Relaxed structures from a DFT study of interstitial O at the P core of the Lomer edge dislocation in GaP (F-43m)

They can include metastable forms and reference structures, such as a clean host or a free molecule. Learned potentials proposed many of the starting structures, and made any amorphous part.

The defect in the dipole's cell (Ga280OP280), relaxed in r2SCAN:
561
Lattice="19.1433 -19.3605 -1.9294 19.1434 19.3605 1.9258 0 0 15.4207" pbc="T T T"
Ga 19.177 -17.302 -0.002
P 17.376 -15.867 -0.002
P 21.187 -15.919 -0.003
Ga 19.657 -11.769 -0.002
Ga 23.49 -11.803 -0.003
Ga 15.91 -11.667 -0.002
Ga 12.147 -11.506 -0.002
P 25.488 -10.454 -0.003
P 21.592 -10.385 -0.003
P 10.204 -10.259 -0.001
P 14.078 -10.259 -0.002
P 17.822 -10.333 -0.002
Ga 8.294 -6.416 -0.001
Ga 12.118 -6.414 -0.002
Ga 15.872 -6.306 -0.002
Ga 19.593 -6.215 -0.002
Ga 23.45 -6.203 -0.003
Ga 27.383 -6.127 -0.004
Ga 31.328 -6.133 -0.005
P 10.206 -5.161 -0.002
P 6.458 -5.026 -0.002
P 13.954 -5.024 -0.002
P 17.657 -4.835 -0.001
P 21.47 -4.82 -0.001
P 25.359 -4.768 -0.004
P 33.349 -4.772 -0.004
P 29.363 -4.667 -0.007
Ga 8.993 -1.191 -0.002
Ga 11.413 -1.193 -0.003
Ga 5.324 -0.793 -0.001
Ga 15.081 -0.791 -0.004
Ga 1.472 -0.716 -0.001
Ga 18.952 -0.7 -0.002
Ga 35.879 -0.671 -0.004
Ga 22.84 -0.646 0.014
Ga 26.871 -0.644 -0.039
Ga 31.932 -0.579 -0.004
P 18.793 -18.648 1.925
Ga 21.396 -14.552 1.925
Ga 17.587 -14.506 1.925
P 23.404 -13.2 1.925
P 19.545 -13.137 1.925
P 15.841 -12.991 1.927
Ga 10.206 -8.966 1.925
Ga 14.069 -8.965 1.926
Ga 17.824 -8.993 1.926
Ga 21.598 -8.994 1.925
Ga 25.482 -9.022 1.925
Ga 29.348 -9.033 1.925
P 8.271 -7.707 1.926
P 12.14 -7.705 1.926
P 15.947 -7.622 1.926
P 19.69 -7.586 1.925
P 23.53 -7.608 1.925
P 27.416 -7.562 1.925
Ga 10.205 -3.882 1.926
Ga 6.575 -3.718 1.926
Ga 13.836 -3.715 1.926
Ga 17.465 -3.476 1.925
Ga 21.286 -3.441 1.925
Ga 25.238 -3.37 1.924
Ga 33.486 -3.375 1.924
Ga 29.368 -3.242 1.924
P 8.448 -2.43 1.926
P 11.961 -2.428 1.926
P 4.918 -2.13 1.927
P 15.492 -2.126 1.925
P 19.284 -2.056 1.925
P 23.151 -2.025 1.925
P 27.196 -1.957 1.925
P 35.563 -2.034 1.924
P 31.559 -1.931 1.924
Ga 7.851 1.831 1.926
Ga 12.506 1.83 1.926
Ga 24.606 1.837 1.925
Ga 3.886 2.012 1.927
Ga 16.42 2.009 1.925
Ga 20.15 2.102 1.925
Ga 34.543 2.118 1.923
O 22.857 2.358 1.922
Ga 27.748 2.585 1.924
Ga 31.034 2.574 1.924
P 10.184 2.985 1.926
P 5.985 3.331 1.926
P 14.354 3.337 1.926
P 18.202 3.483 1.926
P 21.87 3.605 1.925
P 25.786 3.778 1.925
P 32.968 3.777 1.924
P 29.391 4.125 1.924
Ga 8.262 7.417 1.926
Ga 12.135 7.418 1.926
Ga 16.049 7.563 1.926
Ga 19.883 7.604 1.925
Ga 23.644 7.683 1.925
Ga 27.408 7.85 1.925
P 10.2 8.884 1.926
P 14.054 8.908 1.926
P 17.949 8.981 1.926
P 21.733 9.02 1.925
P 25.476 9.094 1.925
Ga 23.686 13.047 1.925
Ga 19.966 13.136 1.925
Ga 16.109 13.151 1.926
P 18.091 14.531 1.925
P 21.9 14.517 1.925
Ga 22.84 -0.646 3.836
P 16.879 0.673 3.848
P 20.757 0.752 3.825
P 28.262 1.276 3.85
Ga 19.173 -17.302 3.853
P 17.371 -15.867 3.853
P 21.186 -15.919 3.853
Ga 19.657 -11.769 3.853
Ga 23.491 -11.803 3.853
Ga 15.911 -11.666 3.854
Ga 12.149 -11.505 3.854
P 25.489 -10.454 3.852
P 21.593 -10.385 3.852
P 10.207 -10.257 3.853
P 14.079 -10.258 3.854
P 17.822 -10.333 3.853
Ga 8.294 -6.416 3.854
Ga 12.118 -6.414 3.853
Ga 15.872 -6.306 3.853
Ga 19.593 -6.215 3.852
Ga 23.45 -6.203 3.852
Ga 27.383 -6.127 3.853
Ga 31.328 -6.132 3.854
P 10.205 -5.161 3.854
P 6.458 -5.026 3.854
P 13.954 -5.024 3.853
P 17.657 -4.835 3.852
P 21.47 -4.82 3.851
P 25.359 -4.768 3.853
P 33.35 -4.772 3.853
P 29.363 -4.667 3.856
Ga 8.993 -1.191 3.853
Ga 11.414 -1.192 3.856
Ga 5.324 -0.792 3.855
Ga 15.081 -0.791 3.855
Ga 1.472 -0.716 3.855
Ga 18.952 -0.7 3.852
Ga 35.879 -0.671 3.851
Ga 26.871 -0.644 3.888
Ga 31.932 -0.579 3.852
P 7.423 0.514 3.854
P 12.977 0.517 3.851
P 3.52 0.665 3.855
P 24.797 0.661 3.93
P 34.055 0.785 3.851
P 30.498 1.298 3.852
Ga 10.194 4.452 3.856
Ga 6.146 4.714 3.854
Ga 14.237 4.719 3.858
Ga 18.115 4.831 3.867
Ga 21.921 4.895 3.885
Ga 25.651 5.083 3.864
Ga 33.048 5.097 3.853
Ga 29.352 5.369 3.855
P 8.239 5.972 3.854
P 12.149 5.975 3.856
P 16.118 6.176 3.86
P 19.97 6.249 3.864
P 23.712 6.358 3.855
P 27.411 6.564 3.851
P 31.286 6.574 3.853
Ga 14.07 10.336 3.855
Ga 17.954 10.366 3.856
Ga 21.733 10.36 3.853
Ga 25.488 10.39 3.852
P 16.024 11.749 3.855
P 23.609 11.732 3.852
P 12.14 11.795 3.854
P 19.867 11.767 3.853
Ga 18.277 15.906 3.853
Ga 22.094 15.875 3.853
P 20.276 17.294 3.853
P 18.791 -18.648 5.781
Ga 21.397 -14.552 5.78
Ga 17.586 -14.506 5.78
P 23.405 -13.2 5.78
P 19.545 -13.137 5.78
P 15.841 -12.991 5.782
Ga 10.207 -8.965 5.781
Ga 14.069 -8.965 5.781
Ga 17.825 -8.992 5.78
Ga 21.598 -8.994 5.78
Ga 25.482 -9.023 5.78
Ga 29.349 -9.033 5.781
P 8.273 -7.706 5.782
P 12.141 -7.705 5.781
P 15.948 -7.622 5.781
P 19.691 -7.585 5.78
P 23.53 -7.609 5.779
P 27.416 -7.563 5.78
Ga 10.205 -3.882 5.782
Ga 6.576 -3.718 5.782
Ga 13.835 -3.717 5.782
Ga 17.464 -3.477 5.778
Ga 21.286 -3.445 5.779
Ga 25.226 -3.37 5.781
Ga 33.485 -3.374 5.78
Ga 29.374 -3.247 5.791
P 8.449 -2.429 5.782
P 11.961 -2.43 5.782
P 4.918 -2.13 5.782
P 15.492 -2.128 5.781
P 19.284 -2.057 5.778
P 23.141 -2.021 5.772
P 27.197 -1.97 5.81
P 35.562 -2.034 5.779
P 31.558 -1.931 5.78
Ga 7.856 1.831 5.782
Ga 12.549 1.831 5.78
Ga 3.886 2.012 5.782
Ga 16.522 2.015 5.777
Ga 20.384 2.062 5.771
Ga 24.204 2.102 5.777
Ga 34.535 2.119 5.779
Ga 27.716 2.562 5.772
Ga 31.014 2.577 5.782
P 10.201 2.985 5.782
P 5.988 3.33 5.782
P 14.416 3.332 5.781
P 18.366 3.446 5.778
P 22.206 3.478 5.768
P 25.773 3.762 5.783
P 32.954 3.775 5.781
P 29.358 4.117 5.779
Ga 8.263 7.417 5.782
Ga 12.137 7.418 5.784
Ga 16.05 7.564 5.789
Ga 19.883 7.603 5.793
Ga 23.651 7.688 5.779
Ga 27.412 7.85 5.778
P 10.201 8.884 5.783
P 14.055 8.909 5.785
P 17.95 8.982 5.788
P 21.735 9.02 5.781
P 25.481 9.098 5.78
Ga 23.686 13.047 5.78
Ga 19.967 13.136 5.781
Ga 16.11 13.151 5.783
P 18.091 14.531 5.781
P 21.901 14.518 5.781
Ga 19.172 -17.301 7.708
P 17.369 -15.867 7.708
P 21.185 -15.92 7.708
Ga 19.657 -11.769 7.708
Ga 23.491 -11.804 7.707
Ga 15.912 -11.666 7.708
Ga 12.148 -11.506 7.709
P 25.49 -10.455 7.707
P 21.593 -10.385 7.707
P 10.208 -10.256 7.709
P 14.079 -10.259 7.708
P 17.823 -10.332 7.708
Ga 8.295 -6.415 7.709
Ga 12.118 -6.415 7.709
Ga 15.872 -6.306 7.708
Ga 19.592 -6.216 7.707
Ga 23.448 -6.206 7.707
Ga 27.379 -6.128 7.708
Ga 31.329 -6.134 7.711
P 10.206 -5.161 7.709
P 6.459 -5.026 7.709
P 13.954 -5.024 7.71
P 17.657 -4.835 7.707
P 21.468 -4.822 7.706
P 25.354 -4.77 7.708
P 33.348 -4.771 7.707
P 29.362 -4.671 7.714
Ga 8.995 -1.19 7.709
Ga 11.416 -1.19 7.709
Ga 5.324 -0.792 7.71
Ga 15.088 -0.789 7.708
Ga 1.471 -0.715 7.71
Ga 18.945 -0.71 7.707
Ga 22.828 -0.669 7.706
Ga 35.876 -0.67 7.707
Ga 26.799 -0.585 7.711
Ga 31.927 -0.577 7.707
P 7.424 0.514 7.709
P 12.985 0.515 7.708
P 3.52 0.665 7.71
P 16.892 0.669 7.706
P 20.77 0.718 7.704
P 24.665 0.775 7.711
P 34.051 0.786 7.706
P 28.239 1.29 7.707
P 30.48 1.293 7.707
Ga 10.203 4.451 7.71
Ga 6.149 4.714 7.709
Ga 14.26 4.715 7.709
Ga 18.16 4.808 7.708
Ga 21.984 4.84 7.701
Ga 25.663 5.089 7.709
Ga 33.048 5.096 7.708
Ga 29.354 5.365 7.706
P 8.244 5.971 7.709
P 12.163 5.97 7.709
P 16.149 6.159 7.709
P 20.019 6.214 7.705
P 23.724 6.361 7.706
P 27.421 6.568 7.707
P 31.286 6.571 7.707
Ga 14.072 10.336 7.712
Ga 17.956 10.366 7.715
Ga 21.735 10.36 7.708
Ga 25.49 10.39 7.708
P 16.025 11.75 7.712
P 23.611 11.732 7.708
P 12.141 11.794 7.712
P 19.869 11.768 7.709
Ga 18.277 15.907 7.709
Ga 22.094 15.875 7.708
P 20.276 17.295 7.708
P 18.791 -18.648 9.636
Ga 21.397 -14.552 9.635
Ga 17.586 -14.506 9.635
P 23.405 -13.2 9.635
P 19.545 -13.137 9.635
P 15.841 -12.991 9.635
Ga 10.207 -8.966 9.637
Ga 14.069 -8.965 9.636
Ga 17.825 -8.992 9.636
Ga 21.597 -8.995 9.635
Ga 25.481 -9.024 9.635
Ga 29.349 -9.034 9.633
P 8.272 -7.706 9.636
P 12.14 -7.705 9.636
P 15.948 -7.622 9.636
P 19.69 -7.585 9.635
P 23.529 -7.61 9.635
P 27.415 -7.565 9.634
Ga 10.206 -3.881 9.637
Ga 6.577 -3.717 9.637
Ga 13.836 -3.715 9.636
Ga 17.464 -3.479 9.636
Ga 21.284 -3.449 9.635
Ga 25.222 -3.372 9.635
Ga 33.483 -3.374 9.635
Ga 29.36 -3.232 9.635
P 8.45 -2.429 9.636
P 11.961 -2.429 9.637
P 4.918 -2.13 9.637
P 15.494 -2.126 9.636
P 19.283 -2.06 9.636
P 23.144 -2.031 9.635
P 35.561 -2.033 9.634
P 27.16 -1.937 9.635
P 31.555 -1.929 9.635
Ga 7.858 1.831 9.637
Ga 12.554 1.832 9.636
Ga 3.886 2.012 9.637
Ga 16.528 2.013 9.636
Ga 20.389 2.059 9.636
Ga 24.178 2.112 9.636
Ga 34.532 2.119 9.634
Ga 27.706 2.571 9.635
Ga 31.007 2.574 9.635
P 10.204 2.984 9.636
P 5.988 3.33 9.637
P 14.423 3.33 9.636
P 18.373 3.441 9.636
P 22.197 3.488 9.636
P 25.761 3.765 9.635
P 32.949 3.772 9.634
P 29.355 4.118 9.635
Ga 8.266 7.416 9.636
Ga 12.144 7.415 9.636
Ga 16.065 7.554 9.636
Ga 19.906 7.58 9.636
Ga 23.651 7.684 9.635
Ga 27.414 7.851 9.635
P 10.205 8.882 9.636
P 14.066 8.901 9.636
P 17.967 8.967 9.636
P 21.739 9.019 9.635
P 25.481 9.095 9.635
Ga 23.687 13.048 9.635
Ga 19.968 13.137 9.636
Ga 16.109 13.155 9.636
P 18.092 14.532 9.636
P 21.902 14.518 9.636
Ga 19.173 -17.302 11.563
P 17.371 -15.867 11.563
P 21.186 -15.919 11.563
Ga 19.657 -11.769 11.563
Ga 23.49 -11.804 11.562
Ga 15.911 -11.666 11.563
Ga 12.149 -11.504 11.563
P 25.488 -10.455 11.562
P 21.592 -10.385 11.563
P 10.207 -10.257 11.565
P 14.079 -10.258 11.563
P 17.823 -10.332 11.563
Ga 8.294 -6.417 11.564
Ga 12.118 -6.415 11.564
Ga 15.872 -6.307 11.564
Ga 19.592 -6.216 11.564
Ga 23.448 -6.206 11.562
Ga 27.38 -6.128 11.561
Ga 31.33 -6.135 11.558
P 10.205 -5.162 11.564
P 6.458 -5.026 11.564
P 13.953 -5.024 11.563
P 17.657 -4.835 11.564
P 21.468 -4.822 11.564
P 25.354 -4.771 11.562
P 33.35 -4.773 11.561
P 29.363 -4.672 11.555
Ga 8.995 -1.19 11.564
Ga 11.416 -1.19 11.564
Ga 5.324 -0.792 11.565
Ga 15.088 -0.789 11.564
Ga 1.471 -0.715 11.565
Ga 18.945 -0.71 11.564
Ga 22.828 -0.669 11.565
Ga 35.876 -0.671 11.562
Ga 26.799 -0.585 11.559
Ga 31.927 -0.577 11.562
P 7.424 0.515 11.564
P 12.985 0.516 11.564
P 3.52 0.665 11.565
P 16.892 0.669 11.565
P 20.77 0.718 11.568
P 24.665 0.775 11.56
P 34.051 0.786 11.562
P 28.239 1.29 11.562
P 30.48 1.293 11.563
Ga 10.203 4.451 11.563
Ga 6.149 4.714 11.564
Ga 14.26 4.715 11.563
Ga 18.16 4.808 11.563
Ga 21.984 4.84 11.571
Ga 25.663 5.089 11.561
Ga 33.048 5.096 11.561
Ga 29.354 5.365 11.563
P 8.244 5.97 11.564
P 12.163 5.97 11.563
P 16.149 6.159 11.563
P 20.019 6.214 11.566
P 23.724 6.361 11.565
P 27.421 6.568 11.563
P 31.286 6.571 11.562
Ga 14.073 10.334 11.561
Ga 17.956 10.366 11.557
Ga 21.735 10.36 11.563
Ga 25.49 10.39 11.562
P 16.025 11.749 11.56
P 23.611 11.732 11.562
P 12.144 11.789 11.562
P 19.869 11.767 11.562
Ga 18.276 15.907 11.564
Ga 22.094 15.875 11.563
P 20.275 17.295 11.563
P 18.793 -18.648 13.491
Ga 21.396 -14.552 13.49
Ga 17.587 -14.505 13.49
P 23.403 -13.2 13.49
P 19.545 -13.137 13.49
P 15.841 -12.99 13.49
Ga 10.206 -8.966 13.492
Ga 14.069 -8.965 13.491
Ga 17.824 -8.992 13.491
Ga 21.597 -8.994 13.491
Ga 25.481 -9.023 13.49
Ga 29.348 -9.034 13.489
P 8.271 -7.707 13.492
P 12.14 -7.705 13.492
P 15.947 -7.622 13.492
P 19.69 -7.585 13.491
P 23.529 -7.609 13.491
P 27.416 -7.564 13.489
Ga 10.205 -3.882 13.491
Ga 6.576 -3.718 13.492
Ga 13.835 -3.717 13.491
Ga 17.464 -3.477 13.493
Ga 21.286 -3.445 13.492
Ga 25.226 -3.371 13.489
Ga 33.486 -3.375 13.489
Ga 29.374 -3.247 13.478
P 8.449 -2.429 13.491
P 11.961 -2.43 13.491
P 4.918 -2.13 13.492
P 15.492 -2.128 13.49
P 19.284 -2.057 13.493
P 23.142 -2.021 13.498
P 27.198 -1.971 13.46
P 35.562 -2.034 13.489
P 31.559 -1.932 13.488
Ga 7.856 1.831 13.492
Ga 12.549 1.831 13.492
Ga 3.886 2.012 13.493
Ga 16.522 2.015 13.494
Ga 20.384 2.063 13.501
Ga 24.204 2.102 13.494
Ga 34.535 2.119 13.489
Ga 27.716 2.562 13.497
Ga 31.014 2.577 13.487
P 10.201 2.985 13.491
P 5.987 3.33 13.492
P 14.416 3.332 13.491
P 18.366 3.446 13.493
P 22.205 3.478 13.503
P 25.773 3.762 13.487
P 32.954 3.775 13.488
P 29.358 4.117 13.491
Ga 8.263 7.416 13.491
Ga 12.137 7.418 13.489
Ga 16.05 7.563 13.484
Ga 19.882 7.603 13.478
Ga 23.651 7.688 13.491
Ga 27.412 7.85 13.492
P 10.201 8.884 13.49
P 14.056 8.907 13.488
P 17.95 8.982 13.484
P 21.734 9.02 13.49
P 25.481 9.097 13.49
Ga 23.686 13.047 13.49
Ga 19.967 13.136 13.49
Ga 16.11 13.151 13.489
P 18.091 14.531 13.49
P 21.901 14.517 13.491
P 24.798 0.661 15.341
P 7.423 0.514 15.419
P 12.977 0.517 15.421
P 3.52 0.665 15.42
P 16.879 0.673 15.424
P 20.757 0.752 15.446
P 34.055 0.785 15.417
P 28.261 1.276 15.42
P 30.498 1.298 15.417
Ga 10.194 4.452 15.417
Ga 6.146 4.714 15.419
Ga 14.237 4.719 15.415
Ga 18.115 4.83 15.405
Ga 21.92 4.896 15.386
Ga 25.65 5.083 15.407
Ga 33.048 5.097 15.416
Ga 29.352 5.369 15.415
P 8.239 5.972 15.419
P 12.149 5.975 15.417
P 16.118 6.175 15.412
P 19.969 6.249 15.407
P 23.712 6.358 15.416
P 27.411 6.564 15.419
P 31.286 6.574 15.416
Ga 14.07 10.335 15.417
Ga 17.954 10.366 15.416
Ga 21.733 10.36 15.417
Ga 25.488 10.39 15.419
P 16.024 11.749 15.418
P 23.609 11.732 15.418
P 12.14 11.794 15.417
P 19.867 11.767 15.418
Ga 18.277 15.906 15.418
Ga 22.094 15.875 15.418
P 20.275 17.294 15.418
